Relaxed point defects in SnSi3Cd8O16 (C222)

Each is one defect in a periodic cell, named by the atoms that it adds and removes. Nearby atoms may have rearranged, and its site needn't be the most stable one. Unless it was free, the lattice is the bulk crystal's, which may come from another functional.

One O vacancy (Cd16O31Si6Sn2, charge +2), loosely relaxed in r2SCAN:
55
Lattice="5.9325 5.0025 -6.1547 5.9325 -5.0025 -6.1547 -5.9325 5.0025 -6.1547" pbc="T T T"
O 3.841 6.566 -15.987
Cd 5.869 3.091 -15.401
O 3.83 3.598 -14.674
Cd 2.959 5.704 -13.799
Si 3.004 2.526 -13.727
O 6.858 3.74 -13.392
O 3.904 1.496 -12.795
O 2.136 3.559 -12.793
Cd 6.029 1.816 -12.369
Cd 0.051 3.2 -12.265
Cd 0.023 6.734 -12.27
O 8.099 1.498 -11.753
O 2.081 6.36 -11.746
O 0.823 1.218 -11.231
O 5.094 3.749 -11.124
Cd 2.853 0.516 -10.909
Si 2.941 7.433 -10.854
Cd 2.967 4.279 -10.756
O 6.491 -0.534 -10.526
Cd 8.76 -0.449 -10.493
O 0.891 3.933 -10.12
O -0.812 6.018 -10.107
O 3.982 6.437 -10.061
O 2.065 -1.669 -9.805
O 4.557 1.182 -9.475
Si 5.825 0.103 -9.166
Cd 0.032 1.905 -9.194
Cd 6.042 3.247 -9.189
Si 0.039 4.962 -9.186
O 2.105 1.223 -8.689
O 3.72 3.499 -8.486
O 6.861 1.068 -8.385
O 5.215 -1.121 -8.292
Si 3.495 1.908 -8.264
O -0.861 3.996 -8.211
O 0.941 5.905 -8.2
Cd 3.009 5.699 -7.923
Cd 3.031 -0.983 -7.75
Cd -2.983 4.393 -7.812
O 4.959 -3.745 -7.34
O -0.926 1.315 -7.184
O 6.85 3.702 -7.175
O 3.959 1.277 -6.846
Cd -0.175 3.279 -6.168
Sn 0.091 0.068 -6.084
Sn 5.746 4.947 -6.146
O 3.896 -1.424 -5.628
O -2.284 3.591 -5.634
O 1.07 1.511 -5.152
O 4.717 3.683 -5.078
Si 3.011 -2.43 -4.676
Cd 3.091 0.731 -4.68
O 2.136 -1.319 -3.814
Cd 0.082 1.948 -3.096
O 2.126 1.496 -2.356

One Cd vacancy (Cd15O32Si6Sn2, charge -2), loosely relaxed in r2SCAN:
55
Lattice="5.9325 5.0025 -6.1547 5.9325 -5.0025 -6.1547 -5.9325 5.0025 -6.1547" pbc="T T T"
O 3.769 6.508 -16.025
Cd 5.876 3.013 -15.349
O 3.772 3.614 -14.822
Si 2.978 2.527 -13.869
Cd 2.922 5.665 -13.86
O 6.948 3.678 -13.441
O 4.017 1.51 -13.156
O 2.135 3.526 -12.872
Cd 0.025 6.775 -12.273
Sn 0.169 0.021 -12.229
Cd 5.923 1.757 -12.199
O 8.069 1.449 -11.807
O 2.109 6.356 -11.759
O 0.945 1.421 -11.169
O 5.023 3.789 -11.24
O -0.903 8.739 -11.227
Si 2.96 7.435 -10.847
Cd 8.903 -0.585 -10.724
Cd 2.944 4.189 -10.743
O 5.122 1.071 -10.185
O 0.855 4.017 -10.193
O 6.813 -1.007 -10.139
O -0.891 6.011 -10.129
O 1.977 -1.591 -9.994
O 3.824 6.424 -9.87
Cd -0.04 1.941 -9.259
Si 5.907 0.025 -9.245
Cd 5.888 3.055 -9.202
Si 0.003 4.994 -9.209
O 3.743 3.437 -8.595
O 5.002 -0.997 -8.323
O -0.863 3.966 -8.276
O 0.889 5.973 -8.266
Cd 2.9 -0.521 -8.18
O 6.773 0.962 -8.208
O 1.817 1.479 -8.139
Cd 2.972 5.667 -7.739
Si 2.921 2.509 -7.517
Cd -2.843 4.466 -7.469
O 5.039 -3.82 -7.257
O -0.97 1.24 -7.269
O 6.966 3.721 -7.245
O 3.871 1.488 -6.663
O 2.17 3.655 -6.601
Cd 5.928 -1.775 -6.192
Sn 0.105 0.012 -6.216
Cd 0.052 3.24 -6.142
O 3.868 -1.439 -5.566
O -2.034 3.398 -5.604
O 0.982 1.319 -5.07
Si 2.94 -2.475 -4.707
Cd 2.998 0.582 -4.584
O 1.971 -1.452 -3.872
Cd -0.027 1.941 -3.09
O 2.039 1.476 -2.398

One Cd vacancy (Cd15O32Si6Sn2, charge -1, atomic moments summing to 0.9 μB), loosely relaxed in r2SCAN:
55
Lattice="5.9325 5.0025 -6.1547 5.9325 -5.0025 -6.1547 -5.9325 5.0025 -6.1547" pbc="T T T"
O 3.769 6.5 -16.028
Cd 5.879 3.025 -15.363
O 3.784 3.623 -14.801
Si 2.981 2.539 -13.857
Cd 2.919 5.673 -13.855
O 6.943 3.677 -13.443
O 3.999 1.501 -13.128
O 2.121 3.528 -12.873
Cd 0.017 6.766 -12.274
Sn 0.155 0.025 -12.234
Cd 5.934 1.759 -12.234
O 8.066 1.444 -11.789
O 2.106 6.35 -11.765
O 5.016 3.77 -11.254
O 0.924 1.431 -11.167
O -0.904 8.735 -11.229
Si 2.958 7.416 -10.848
Cd 8.905 -0.601 -10.723
Cd 2.941 4.177 -10.741
O 5.15 1.069 -10.206
O 0.859 4.019 -10.177
O 6.81 -1.021 -10.145
O -0.887 6.019 -10.126
O 1.989 -1.581 -10.006
O 3.825 6.42 -9.866
Cd -0.043 1.941 -9.251
Si 5.914 0.015 -9.244
Cd 5.891 3.065 -9.2
Si 0.003 5 -9.204
O 3.759 3.439 -8.588
O 4.998 -0.998 -8.328
O -0.862 3.972 -8.266
O 0.885 5.987 -8.253
Cd 2.901 -0.522 -8.169
O 6.769 0.966 -8.217
O 1.823 1.48 -8.161
Cd 2.975 5.668 -7.74
Si 2.921 2.509 -7.521
Cd -2.853 4.456 -7.487
O 5.039 -3.813 -7.269
O -0.971 1.266 -7.256
O 6.964 3.722 -7.242
O 3.859 1.478 -6.668
O 2.168 3.657 -6.609
Cd 5.922 -1.765 -6.194
Sn 0.096 0.014 -6.212
Cd 0.057 3.238 -6.148
O 3.872 -1.44 -5.557
O -2.038 3.397 -5.6
O 0.98 1.317 -5.065
Si 2.942 -2.469 -4.699
Cd 3.007 0.587 -4.597
O 1.97 -1.447 -3.871
Cd -0.019 1.921 -3.088
O 2.062 1.474 -2.395

One Sn vacancy (Cd16O32Si6Sn, charge -4), loosely relaxed in r2SCAN:
55
Lattice="5.9325 5.0025 -6.1547 5.9325 -5.0025 -6.1547 -5.9325 5.0025 -6.1547" pbc="T T T"
O 3.681 6.738 -15.878
Cd 5.969 3.16 -15.379
O 3.999 3.762 -14.301
Cd 2.856 5.795 -13.845
Si 3.002 2.603 -13.733
O 6.907 3.676 -13.36
O 3.795 1.441 -12.882
O 1.967 3.468 -12.801
Cd 5.932 1.763 -12.315
O 1.968 6.541 -11.825
O 8.067 1.448 -11.747
O 4.963 3.678 -11.267
O 0.986 1.15 -10.956
O -0.989 8.852 -10.953
Si 3.002 7.406 -10.891
Cd 8.935 -0.545 -10.779
Cd 2.93 0.552 -10.773
Cd 2.859 4.212 -10.782
O 6.848 -0.956 -10.318
O 5.015 0.965 -10.315
O 3.99 6.246 -10.31
O 0.866 3.959 -9.999
O -0.862 6.044 -10.003
O 2.253 -1.735 -9.724
Si 5.932 0.003 -9.359
Cd -0.036 1.842 -9.225
Cd 5.897 3.162 -9.248
Si 0 5.002 -9.12
O 3.681 3.265 -8.75
O 5.067 -1.039 -8.479
O 6.799 1.045 -8.479
O 1.941 1.245 -8.159
O -0.917 4.043 -8.162
O 0.917 5.963 -8.161
Cd 3.078 -0.79 -7.69
Cd -3.003 4.452 -7.706
Cd 3.004 5.557 -7.708
Si 2.932 2.404 -7.582
O 4.947 -3.847 -7.516
O 6.916 3.855 -7.515
O -0.973 1.332 -7.207
O 2.136 3.564 -6.73
O 3.966 1.537 -6.65
Cd 5.932 -2.5 -6.155
Sn 0 0.002 -6.163
Cd 5.931 2.504 -6.155
Cd 0 3.243 -6.161
O 3.964 -1.534 -5.667
O -2.135 3.561 -5.591
O 0.972 1.327 -5.113
Si 2.931 -2.4 -4.734
Cd 3.076 0.796 -4.627
O 1.947 -1.24 -4.149
Cd 0.037 1.847 -3.094
O 2.253 1.747 -2.596

One Sn vacancy (Cd16O32Si6Sn, charge -3, atomic moments summing to 0.9 μB), relaxed in r2SCAN:
55
Lattice="5.9325 5.0025 -6.1547 5.9325 -5.0025 -6.1547 -5.9325 5.0025 -6.1547" pbc="T T T"
O 5.024 3.918 -17.12
O 3.688 6.689 -15.9
Cd 5.99 3.133 -15.35
O 3.978 3.728 -14.362
Cd 2.854 5.763 -13.848
Si 3.003 2.575 -13.739
O 6.921 3.684 -13.352
O 3.795 1.428 -12.864
O 1.98 3.444 -12.794
Cd 5.93 1.75 -12.312
O 8.062 1.444 -11.761
O 1.981 6.548 -11.822
O 4.951 3.677 -11.275
O 0.902 1.08 -10.966
Si 3.006 7.424 -10.888
Cd 8.95 -0.526 -10.776
Cd 2.913 0.53 -10.772
Cd 2.862 4.248 -10.777
O 6.864 -0.95 -10.288
O 4.998 0.957 -10.285
O 3.98 6.273 -10.263
O 0.854 3.941 -10.033
O -0.85 6.064 -10.037
O 2.248 -1.689 -9.744
Si 5.932 0.003 -9.332
Cd 5.883 3.144 -9.264
Cd -0.056 1.873 -9.194
Si 0 5.003 -9.152
O 3.688 3.322 -8.732
O 5.079 -1.053 -8.448
O 6.788 1.059 -8.449
O 1.963 1.28 -8.222
O -0.927 4.048 -8.195
O 0.925 5.958 -8.193
Cd 3.081 -0.757 -7.692
Cd -3.015 4.45 -7.717
Cd 3.013 5.56 -7.716
Si 2.931 2.434 -7.588
O 4.993 -3.878 -7.5
O 6.867 3.887 -7.499
O -0.986 1.324 -7.196
O 2.134 3.577 -6.713
O 3.951 1.563 -6.642
Cd 5.926 -2.454 -6.162
Sn -0.001 0.001 -6.156
Cd 5.938 2.455 -6.162
Cd 0.001 3.257 -6.157
O 3.952 -1.542 -5.665
O -2.132 3.566 -5.608
O 0.985 1.326 -5.121
Si 2.928 -2.419 -4.73
Cd 3.073 0.758 -4.622
O 1.959 -1.268 -4.098
Cd 0.052 1.864 -3.109
O 2.249 1.693 -2.58

One interstitial O atom (Cd16O33Si6Sn2, charge -2), loosely relaxed in r2SCAN:
57
Lattice="5.9325 5.0025 -6.1547 5.9325 -5.0025 -6.1547 -5.9325 5.0025 -6.1547" pbc="T T T"
Sn 5.789 5.119 -18.307
Cd 5.94 3.041 -15.409
O 3.831 3.563 -14.776
Cd 2.988 5.706 -13.885
Si 2.999 2.49 -13.843
O 6.897 3.661 -13.517
O 3.922 1.457 -12.956
O 2.075 3.516 -12.95
Cd 5.997 1.753 -12.302
Cd -0.002 3.223 -12.3
O 2.119 6.45 -11.788
O 8.051 1.356 -11.703
O 1.14 1.302 -11.285
O 4.864 3.669 -11.287
O -0.921 8.566 -11.247
Cd 3.072 0.614 -10.78
O 10.329 1.224 -10.772
Cd 2.929 4.353 -10.783
Cd 8.905 -0.674 -10.742
O 5.098 0.999 -10.199
O 0.896 3.979 -10.202
O 6.842 -1.002 -10.132
O -0.85 5.978 -10.115
O 2.117 -1.479 -9.956
O 3.892 6.446 -9.969
Si 5.929 -0.008 -9.217
Cd -0.051 1.873 -9.228
O -2.923 2.495 -9.169
Cd 6.04 3.105 -9.228
Si 0.073 4.984 -9.212
O 3.913 3.493 -8.554
O 2.073 1.478 -8.538
O 5.017 -1.035 -8.34
O 0.993 6.013 -8.344
O 6.734 0.985 -8.213
O -0.719 3.992 -8.196
Cd 2.989 -0.66 -7.724
Cd -2.915 4.279 -7.731
Cd 3.012 5.63 -7.719
Si 2.999 2.487 -7.637
O 5.036 -3.694 -7.363
O -0.821 1.095 -7.211
O 6.819 3.881 -7.213
O 3.838 1.409 -6.717
O 2.172 3.57 -6.71
Cd 5.959 1.826 -6.202
Cd 0.045 3.152 -6.191
Sn 0.211 -0.146 -6.003
O 3.874 -1.383 -5.56
O -2.058 3.53 -5.634
O 0.993 1.407 -5.094
Si 2.993 -2.508 -4.679
Si -2.931 2.485 -4.709
O 1.604 -1.252 -4.608
Cd 3.03 0.653 -4.592
Cd 0.059 1.935 -3.102
O 2.164 1.42 -2.468

One interstitial O atom (Cd16O33Si6Sn2, charge -1, atomic moments summing to 0.9 μB), loosely relaxed in r2SCAN:
57
Lattice="5.9325 5.0025 -6.1547 5.9325 -5.0025 -6.1547 -5.9325 5.0025 -6.1547" pbc="T T T"
Cd 5.947 3.046 -15.399
O 3.845 3.555 -14.771
Si 3 2.489 -13.839
Cd 2.948 5.646 -13.84
O 6.899 3.675 -13.465
O 3.915 1.458 -12.938
O 2.086 3.522 -12.938
Cd 6.003 1.748 -12.315
Cd 0.027 6.793 -12.332
Sn -0.047 0.066 -12.22
O 8.075 1.341 -11.771
O 2.12 6.448 -11.761
O 1.128 1.294 -11.279
O 4.873 3.682 -11.276
O -0.899 8.607 -11.256
Cd 8.919 -0.682 -10.763
Cd 3.08 0.628 -10.759
Cd 2.919 4.347 -10.758
O 10.278 1.308 -10.667
O 5.12 0.999 -10.202
O 0.877 3.978 -10.204
O 6.862 -1.011 -10.139
O -0.864 5.986 -10.136
O 2.112 -1.472 -9.936
O 3.89 6.448 -9.94
Si 5.949 -0.017 -9.223
Cd 0.025 1.904 -9.239
O -2.929 2.491 -9.22
Cd 5.972 3.073 -9.236
Si 0.052 4.993 -9.222
O 2.102 1.461 -8.543
O 3.892 3.513 -8.548
O 5.036 -1.041 -8.343
O 0.967 6.017 -8.345
O 6.756 0.982 -8.221
O -0.753 3.995 -8.216
Cd 2.996 -0.654 -7.743
Cd -2.881 4.336 -7.685
Cd 3.006 5.628 -7.74
Si 2.998 2.487 -7.628
O 5.036 -3.703 -7.314
O -0.883 1.148 -7.268
O 6.882 3.828 -7.267
O 3.852 1.424 -6.709
O 2.149 3.552 -6.707
Cd 5.93 -1.773 -6.162
Cd 0.041 3.185 -6.175
Sn 0.113 -0.092 -6.067
O 3.857 -1.37 -5.617
O -2.054 3.532 -5.607
O 0.969 1.367 -5.102
Si 3.003 -2.517 -4.757
Si -2.933 2.488 -4.684
Cd 3.014 0.651 -4.609
O 1.66 -1.342 -4.504
Cd 0.054 1.93 -3.091
O 2.154 1.423 -2.46

One interstitial Cd atom (Cd17O32Si6Sn2, charge +2), loosely relaxed in r2SCAN:
57
Lattice="5.9325 5.0025 -6.1547 5.9325 -5.0025 -6.1547 -5.9325 5.0025 -6.1547" pbc="T T T"
O 3.937 6.379 -16.207
Cd 5.97 3.045 -15.373
O 3.869 3.595 -14.611
Cd 2.991 5.904 -14.146
Si 2.897 2.472 -13.92
O 6.778 3.73 -13.352
O 1.066 8.751 -13.351
O 1.68 3.384 -13.307
Cd 8.529 0.732 -13.151
O 3.625 1.553 -12.791
Cd 5.685 1.9 -12.225
O 2.204 6.532 -11.915
Cd 2.53 4.335 -11.628
O 7.686 1.551 -11.356
O 0.818 1.359 -11.305
O 4.736 3.894 -11.153
O -0.949 8.621 -11.174
Cd 2.907 0.72 -10.709
Si 8.873 2.482 -10.739
Cd 8.901 -0.88 -10.562
O 6.779 -0.972 -10.251
O -0.559 5.833 -10.3
O 5.011 1.061 -10.155
O 2.108 -1.492 -9.989
O 1.559 4.194 -9.721
Si 5.874 -0.009 -9.276
Cd 3.806 4.899 -9.278
Cd 0.09 1.953 -9.25
Cd 6.175 2.941 -9.222
Si 0.259 5.016 -9.152
O 2.17 1.482 -8.552
O 4.957 -1.053 -8.416
O -0.693 3.932 -8.389
O 6.789 0.919 -8.27
O 4.292 3.232 -8.121
O 0.765 6.129 -8.056
Cd 2.881 -0.688 -7.812
Cd -2.806 4.415 -7.733
Si 3.064 2.36 -7.486
O 4.764 -3.949 -7.382
O -0.954 1.367 -7.302
O 2.203 3.509 -6.659
O 3.802 1.214 -6.584
Cd 5.621 -1.95 -6.402
Cd 5.946 1.74 -6.204
Cd 0.031 3.256 -6.193
Sn 5.865 4.926 -6.167
Sn -0.084 0.07 -6.139
O 3.663 -1.584 -5.709
O -2.084 3.766 -5.72
O 1.062 1.267 -5.14
Si -2.886 2.631 -4.857
Cd 3.144 0.548 -4.587
O -1.759 1.698 -4.124
O 2.294 -1.447 -3.541
Cd 0.201 2.02 -3.167
O 2.267 1.4 -2.66

One interstitial Si atom (Cd16O32Si7Sn2, charge +4), loosely relaxed in r2SCAN:
57
Lattice="5.9325 5.0025 -6.1547 5.9325 -5.0025 -6.1547 -5.9325 5.0025 -6.1547" pbc="T T T"
O 3.578 6.397 -16.006
Cd 5.782 3.049 -15.424
O 3.721 3.544 -14.109
Cd 2.885 5.606 -13.798
O 1.435 2.05 -13.681
O 6.911 3.937 -13.722
Si 2.967 2.377 -13.296
O 1.055 8.708 -13.317
O 3.861 1.024 -13.177
Cd 5.882 1.722 -12.414
O 7.946 1.563 -11.819
O 2.112 6.332 -11.748
O 2.785 2.753 -11.611
O 5.278 3.613 -11.21
O -0.989 8.778 -11.208
Cd 3.323 0.315 -10.997
O 0.569 1.485 -10.968
Cd 8.827 -0.57 -10.894
Si 2.893 7.526 -10.945
Si 8.832 2.528 -10.845
Si 1.651 2.586 -10.471
Cd 3.513 4.725 -10.535
O 1.944 -1.307 -10.255
O 5.187 1.035 -10.264
O 1.087 4.094 -10.308
O -0.82 5.94 -10.309
O 6.87 -1.052 -10.195
O 3.753 6.735 -9.78
Si 5.98 -0.017 -9.305
Si 0.036 4.972 -9.312
Cd 6.069 2.989 -9.183
Cd -0.428 1.591 -8.952
O 2.143 1.983 -9.033
O 4.972 -1.025 -8.505
O 4.07 3.712 -8.519
O -0.707 3.796 -8.48
O 0.8 6.043 -8.36
O 6.757 0.896 -8.195
Cd 2.981 -0.678 -7.974
Cd -2.82 4.038 -7.874
Si 3.063 2.689 -7.766
Cd 2.836 5.828 -7.687
O 4.879 -3.779 -7.252
O -1.006 1.219 -6.954
O 3.722 1.411 -7.003
O 2.111 3.631 -6.845
Cd 5.693 -1.765 -6.54
Cd 5.909 1.777 -6.194
Sn 0.222 -0.04 -6.11
Cd 0.093 3.209 -6.136
O -2.044 3.395 -5.769
O 3.817 -1.46 -5.61
O 1.102 1.295 -4.979
Cd 3.129 0.597 -4.837
O 2.127 -1.368 -3.745
Cd 0.017 1.904 -3.122
Sn 0.023 0.023 -0.037

One interstitial Sn atom (Cd16O32Si6Sn3, charge +4), loosely relaxed in r2SCAN:
57
Lattice="5.9325 5.0025 -6.1547 5.9325 -5.0025 -6.1547 -5.9325 5.0025 -6.1547" pbc="T T T"
O 3.803 6.422 -16.032
Cd 5.893 3.001 -15.454
O 3.86 3.587 -14.652
Si 2.944 2.481 -13.914
Cd 2.911 5.736 -13.941
O 1.061 8.64 -13.364
O 6.676 3.581 -13.343
O 1.866 3.383 -13.009
O 3.68 1.671 -12.645
Cd 5.884 1.486 -12.458
Sn 5.617 4.826 -12.245
O 2.23 6.351 -11.879
O 7.874 1.424 -11.587
O 1.059 1.323 -11.154
Sn 2.533 2.736 -11.162
O 4.317 3.825 -11.069
Si 8.813 2.465 -10.728
Cd 8.856 -0.734 -10.605
O 1.8 -1.456 -10.393
O 1.147 4.078 -10.405
O 5.189 1.056 -10.29
O -0.756 5.956 -10.296
Cd 3.238 0.108 -10.206
O 6.786 -1.122 -10.054
Cd 3.082 5.209 -9.782
Si 0.156 4.953 -9.376
Si 5.91 -0.003 -9.238
Cd -0.053 1.85 -9.218
Cd 5.948 3.026 -9.174
O 2.434 2.012 -9.098
O -0.715 3.918 -8.485
O 4.758 -0.839 -8.412
O 1.081 5.925 -8.407
O 6.73 0.937 -8.202
O 4.111 3.788 -8.192
Cd -2.859 4.252 -7.921
Si 3.058 2.644 -7.653
Cd 2.793 -0.706 -7.418
O -0.929 1.242 -7.274
O 5.12 -3.717 -7.234
Cd 3.003 5.664 -7.129
O 3.657 1.37 -6.819
O 2.026 3.517 -6.737
Cd 5.661 -1.655 -6.428
Cd 5.939 1.738 -6.174
Cd -0.005 3.069 -6.095
Sn -5.78 4.95 -6.12
O -2.112 3.703 -5.888
O 3.728 -1.505 -5.543
O 4.917 3.753 -5.109
O 0.83 0.998 -5.037
Si -2.995 2.62 -5.018
Cd 2.995 0.655 -4.635
O -1.922 2.036 -3.925
O 2.019 -1.48 -3.692
Cd 0.106 1.839 -3.076
O 2.291 1.348 -2.547

One interstitial Sn atom (Cd16O32Si6Sn3, charge +2), loosely relaxed in r2SCAN:
57
Lattice="5.9325 5.0025 -6.1547 5.9325 -5.0025 -6.1547 -5.9325 5.0025 -6.1547" pbc="T T T"
O 3.427 6.572 -15.843
Cd 5.938 3.055 -15.421
O 3.821 3.594 -14.709
Si 3.034 2.444 -13.848
Cd 2.793 5.539 -13.794
O 6.926 3.771 -13.5
O 1.041 8.734 -13.365
O 4.079 1.406 -13.123
O 2.1 3.292 -12.765
Cd 6.09 1.808 -12.412
Sn 0.123 -0.004 -12.203
O 8.147 1.519 -11.887
O 2.048 6.497 -11.711
Cd 3.54 0.384 -11.219
O 5.026 3.695 -11.174
O -0.951 8.694 -11.241
O 0.384 1.445 -10.892
Cd 3.181 4.764 -10.919
Cd 8.933 -0.535 -10.644
O 5.368 1.019 -10.266
Sn 2.134 2.282 -10.175
O 1.109 4.042 -10.186
O -0.769 5.951 -10.212
O 2.033 -1.265 -10.131
O 6.924 -1.079 -9.995
O 3.816 6.656 -9.835
Si 5.989 -0.026 -9.185
Si 0.126 4.996 -9.243
Cd 5.874 3.043 -9.149
Cd -0.541 1.805 -8.894
O 3.68 3.387 -8.613
O 4.969 -1.011 -8.371
O -0.755 3.971 -8.317
O 0.983 6.036 -8.343
O 1.661 1.751 -8.223
O 6.683 0.961 -8.088
Cd -2.917 4.266 -7.976
Cd 2.986 -0.611 -7.766
Cd 3.047 5.741 -7.729
Si 2.867 2.592 -7.413
O 5.14 -3.809 -7.297
O -1.17 1.122 -6.935
O 3.719 1.411 -6.699
O 2.214 3.763 -6.512
Cd 5.826 -1.755 -6.315
Sn 0.133 -0.041 -6.075
Cd 5.864 1.758 -6.117
Cd 0.12 3.261 -6.067
O -2.02 3.423 -5.756
O 3.871 -1.393 -5.491
O 1.033 1.378 -5.11
Si 2.86 -2.409 -4.695
Si -2.998 2.584 -4.718
Cd 3.055 0.711 -4.55
O 1.876 -1.328 -3.94
Cd 0.067 1.897 -3.101
O 2.158 1.391 -2.441

One interstitial Sn atom (Cd16O32Si6Sn3, charge +3, atomic moments summing to 0.7 μB), loosely relaxed in r2SCAN:
57
Lattice="5.9325 5.0025 -6.1547 5.9325 -5.0025 -6.1547 -5.9325 5.0025 -6.1547" pbc="T T T"
O 3.793 6.438 -16.023
Cd 5.893 3.015 -15.453
O 3.839 3.587 -14.707
Si 2.955 2.472 -13.944
Cd 2.911 5.705 -13.928
O 6.715 3.604 -13.383
O 1.046 8.644 -13.381
O 1.892 3.37 -13.021
O 3.734 1.643 -12.73
Cd 5.899 1.516 -12.465
Sn 5.675 4.84 -12.247
O 2.22 6.35 -11.863
O 7.885 1.432 -11.598
O 1.048 1.298 -11.16
Sn 2.551 2.706 -11.16
O 4.418 3.796 -11.079
Si 8.813 2.478 -10.732
Cd 8.853 -0.717 -10.635
O 1.82 -1.472 -10.357
O 1.066 4.056 -10.45
O 5.185 1.04 -10.289
O -0.772 5.978 -10.263
Cd 3.207 0.152 -10.216
O 6.791 -1.117 -10.04
Cd 3.083 5.138 -9.842
Si 0.14 4.946 -9.379
Si 5.912 -0.004 -9.23
Cd -0.057 1.832 -9.199
Cd 5.927 3.028 -9.195
O 2.292 1.951 -8.939
O -0.725 3.924 -8.465
O 4.778 -0.844 -8.391
O 1.101 5.898 -8.429
O 6.734 0.951 -8.207
O 4.072 3.757 -8.198
Cd -2.866 4.26 -7.908
Si 3.026 2.638 -7.591
Cd 2.817 -0.662 -7.434
O 5.11 -3.706 -7.252
O -0.947 1.241 -7.256
Cd 2.995 5.702 -7.182
O 3.693 1.391 -6.764
O 2.046 3.551 -6.651
Cd 5.684 -1.657 -6.401
Cd 5.941 1.746 -6.167
Cd -0.011 3.085 -6.103
Sn -5.802 4.956 -6.143
O -2.121 3.693 -5.87
O 3.733 -1.499 -5.547
O 0.873 1.067 -5.076
O 4.928 3.749 -5.113
Si -2.991 2.609 -4.993
Cd 3.002 0.662 -4.626
O -1.925 1.995 -3.914
O 2.012 -1.463 -3.704
Cd 0.107 1.847 -3.09
O 2.264 1.339 -2.555

O in place of one Cd atom (Cd15O33Si6Sn2, charge -2), loosely relaxed in r2SCAN:
56
Lattice="5.9325 5.0025 -6.1547 5.9325 -5.0025 -6.1547 -5.9325 5.0025 -6.1547" pbc="T T T"
O 3.617 6.51 -15.877
Cd 5.863 3.017 -15.388
O 3.777 3.627 -14.845
Si 2.993 2.503 -13.95
Cd 2.862 5.615 -13.764
O 6.954 3.762 -13.517
O 1.106 8.78 -13.402
O 4.027 1.549 -13.139
O 2.072 3.436 -12.96
Cd 6.049 1.776 -12.399
Sn 5.967 4.946 -12.316
Sn 0.292 0.028 -12.152
Cd 0.01 6.808 -12.246
O 8.133 1.476 -11.84
O 2.108 6.419 -11.83
O -0.915 8.799 -11.25
O 5.002 3.641 -11.236
O 0.958 1.461 -11.052
Si 2.935 7.491 -10.918
Si 8.844 2.533 -10.803
Cd 2.86 3.003 -10.75
Cd 8.904 -0.536 -10.715
O 1.834 -1.481 -10.253
O 5.145 0.951 -10.305
O 3.657 0.973 -10.194
O 0.957 4.035 -10.244
O -0.831 6.017 -10.152
O 6.829 -1.025 -10.035
O 3.791 6.683 -9.785
Si 0.107 4.998 -9.27
Si 5.905 -0.032 -9.156
Cd -0.172 1.958 -9.207
Cd 5.896 3.168 -9.144
Cd 2.774 -0.347 -8.52
O 3.791 3.459 -8.505
O 6.702 1.067 -8.268
O -0.777 4 -8.301
O 0.964 6 -8.309
O 4.921 -0.925 -8.247
O 1.752 1.647 -8.111
Cd 3.081 5.683 -7.84
Cd -2.76 4.474 -7.497
Si 2.909 2.569 -7.435
O 5.165 -3.815 -7.216
O -1.001 1.195 -7.226
O 3.832 1.521 -6.596
O 2.167 3.724 -6.532
Cd 5.888 -1.748 -6.195
Cd 0.073 3.167 -6.157
O -1.996 3.425 -5.651
O 3.968 -1.451 -5.331
O 0.933 1.276 -5.057
Cd 3.015 0.58 -4.614
O 1.87 -1.423 -3.957
Cd -0.007 1.908 -3.08
O 2.127 1.424 -2.51

O in place of one Cd atom (Cd15O33Si6Sn2, charge -1, atomic moments summing to 0.9 μB), loosely relaxed in r2SCAN:
56
Lattice="5.9325 5.0025 -6.1547 5.9325 -5.0025 -6.1547 -5.9325 5.0025 -6.1547" pbc="T T T"
O 3.658 6.516 -15.912
Cd 5.859 3.04 -15.405
O 3.783 3.649 -14.838
Si 2.982 2.534 -13.944
Cd 2.862 5.681 -13.798
O 6.879 3.743 -13.463
O 1.136 8.784 -13.378
O 3.98 1.595 -13.055
O 2.036 3.498 -13.001
Cd 6.053 1.789 -12.457
Sn 5.895 4.961 -12.278
Cd 0.019 6.814 -12.226
Sn 0.304 0.042 -12.138
O 8.097 1.436 -11.824
O 2.13 6.467 -11.829
O -0.9 8.798 -11.255
O 4.98 3.623 -11.184
O 1.031 1.485 -11.081
Si 8.832 2.518 -10.823
Cd 2.832 3.136 -10.806
Cd 8.917 -0.554 -10.742
O 5.052 0.912 -10.272
O 0.916 4.038 -10.254
O 1.879 -1.458 -10.163
O 3.706 0.886 -10.196
O 6.812 -1.001 -10.083
O -0.854 6.027 -10.146
O 3.813 6.668 -9.783
Si 0.088 5.01 -9.268
Cd -0.137 1.952 -9.218
Si 5.938 -0.079 -9.11
Cd 5.928 3.274 -9.095
O 3.782 3.381 -8.595
Cd 2.782 -0.499 -8.286
O 6.674 1.107 -8.319
O -0.775 4.006 -8.289
O 0.97 6.011 -8.33
O 4.94 -0.957 -8.228
O 1.816 1.561 -8.197
Cd 3.077 5.638 -7.85
Si 2.928 2.511 -7.481
Cd -2.749 4.493 -7.508
O 5.149 -3.843 -7.222
O -0.999 1.239 -7.22
O 3.856 1.477 -6.63
O 2.189 3.669 -6.583
Cd 5.873 -1.761 -6.171
Cd 0.067 3.168 -6.173
O -1.988 3.506 -5.596
O 3.903 -1.462 -5.431
O 0.933 1.277 -5.062
Si -2.978 2.52 -4.732
Cd 3.01 0.578 -4.625
O 1.884 -1.425 -3.955
Cd 0.007 1.884 -3.077
O 2.141 1.435 -2.506
